Relaxed structures: In0.375Ga0.625As/Al0.5Ga0.5As on In0.125Al0.875As(001)

Each layer is strained to the substrate's lattice, and an alloy is one quasirandom cell.

Bulk Al0.5Ga0.5As, strained in its (001) plane (Al0.5Ga0.5As), relaxed in r2SCAN+rVV10:
{"group": "C2", "cell": {"a": 11.436, "b": 11.436, "c": 11.204, "beta": 90.0}, "sites": [["Al", "4c", 0.125, 0.8749, 0.1254], ["Al", "4c", 0.1251, 0.125, 0.3751], ["Al", "4c", 0.1251, 0.3751, 0.1248], ["Al", "4c", 0.1251, 0.125, 0.8749], ["As", "2a", 0, 0.2499, 0], ["As", "2a", 0, 0.7501, 0], ["As", "2b", 0, 0.25, 0.5], ["As", "2b", 0, 0.75, 0.5], ["As", "4c", 0, 0, 0.25], ["As", "4c", 0.0001, 0.4999, 0.2499], ["As", "4c", 0.2499, 0, 0], ["As", "4c", 0.2499, 0.25, 0.25], ["As", "4c", 0.25, 0.25, 0.7501], ["As", "4c", 0.25, 0, 0.5], ["Ga", "4c", 0.1248, 0.625, 0.8748], ["Ga", "4c", 0.1249, 0.625, 0.3751], ["Ga", "4c", 0.125, 0.3752, 0.6248], ["Ga", "4c", 0.1251, 0.8749, 0.6249]]}

A superlattice of the two layers (12 Al, 48 As, 27 Ga and 9 In atoms), relaxed in r2SCAN:
96
Lattice="8.0865 0 0 0 8.0865 0 0 0 34.5384" pbc="T T T"
Ga 4.045 4.08 0.696
Ga 8.085 4.091 0.693
Ga 4.045 8.04 0.712
In 8.086 8.057 0.758
As 2.024 4.134 2.094
As 6.063 4.132 2.096
As 2.141 7.988 2.225
As 5.946 7.989 2.227
In 2.067 2.059 3.666
In 6.021 2.059 3.668
Ga 2.06 6.018 3.659
Ga 6.026 6.018 3.659
As 0 6.054 5.011
As 4.043 5.954 5.138
As 0.001 2.01 5.198
As 4.043 2.128 5.327
In 0 4.082 6.723
Ga 4.043 4.086 6.737
In 0 8.027 6.728
In 4.043 8.04 6.73
As 2.124 4.064 8.242
As 5.963 4.064 8.242
As 2.023 8.078 8.359
As 6.064 8.078 8.359
Ga 2.058 2.063 9.691
Ga 6.029 2.063 9.691
Ga 2.058 6.035 9.689
Ga 6.029 6.035 9.689
As 0 2.142 11.048
As 0 5.962 11.005
As 4.043 6.061 11.126
As 4.043 2.025 11.171
Ga 0 4.084 12.538
In 0 8.068 12.513
Ga 4.043 4.074 12.557
Ga 4.043 8.053 12.558
As 2.018 4.13 13.95
As 6.069 4.131 13.949
As 2.105 7.999 14.03
As 5.982 7.998 14.029
In 2.036 2.044 15.502
In 6.05 2.044 15.499
Ga 2.036 6.042 15.484
Ga 6.051 6.042 15.485
As 4.043 6.043 16.928
As 0 6.064 16.898
As 4.045 2.037 17.122
As 8.084 2.022 17.092
Ga 0 4.088 18.39
Ga 4.043 4.089 18.428
Al 0.001 8.043 18.385
Ga 4.044 8.04 18.397
As 2.012 4.069 19.813
As 6.073 4.068 19.811
As 2.017 8.056 19.798
As 6.07 8.057 19.797
Al 2.02 2.017 21.177
Al 6.066 2.017 21.181
Al 2.018 6.065 21.225
Ga 6.066 6.064 21.229
As 0 2.019 22.588
As 4.042 2.018 22.584
As 0.001 6.067 22.626
As 4.041 6.067 22.619
Al -0.001 0.006 24.006
Al 4.044 0.006 24.008
Al 0 4.037 24.001
Ga 4.045 4.038 24.006
As 2.02 0.003 25.401
As 6.067 0.003 25.401
As 2.02 4.038 25.406
As 6.067 4.038 25.406
Al 2.019 2.018 26.804
Ga 6.065 2.019 26.81
Ga 2.02 6.064 26.807
Ga 6.066 6.065 26.807
As 0.001 2.017 28.206
As 4.041 2.013 28.194
As -0.001 6.067 28.217
As 4.043 6.071 28.205
Ga 4.046 0.005 29.615
Al 8.085 0.006 29.616
Ga 4.045 4.036 29.579
Ga 8.085 4.037 29.607
As 2.02 0.014 31.022
As 6.066 0.013 31.022
As 2.041 4.029 30.993
As 6.047 4.026 30.992
Al 2.038 2.035 32.432
Al 6.047 2.033 32.437
Ga 6.047 6.049 32.376
Al 2.037 6.052 32.372
As 0.002 5.994 33.719
As 0 2.107 33.799
As 4.04 6.063 33.789
As 4.042 2.015 33.873
